Relaxed surfaces of Bi2Te2S (R-3m)

Miller indices refer to the conventional cell with roughly a = 4.3 Å, c = 31.5 Å. A slab's termination, or an adsorbate's site, needn't be the most stable one. Unless it was free, the lattice is the bulk crystal's, which may come from another functional.

A (0001) slab (2 Bi, 1 S and 2 Te atoms), relaxed in r2SCAN:
5
Lattice="4.2773 0 0 -2.1386 3.7042 0 0 0 21.4943" pbc="T T F"
Te 0 0 7.236
Bi 2.139 1.235 9.002
S 0 2.469 10.747
Bi 0 0 12.492
Te 2.139 1.235 14.259

A (0001) slab (4 Bi, 2 S and 4 Te atoms), relaxed in r2SCAN with the first 6 atoms held:
10
Lattice="4.2773 0 0 -2.1386 3.7042 0 0 0 32.0087" pbc="T T F"
S 0 2.469 10.747
Bi 0 0 12.493
Te 2.139 1.235 14.264
Te 0 2.469 17.744
Bi 0 0 19.515
S 2.139 1.235 21.262
Te 0 0 7.236
Bi 2.139 1.235 9.002
Bi 0 2.469 23.007
Te 0 0 24.773
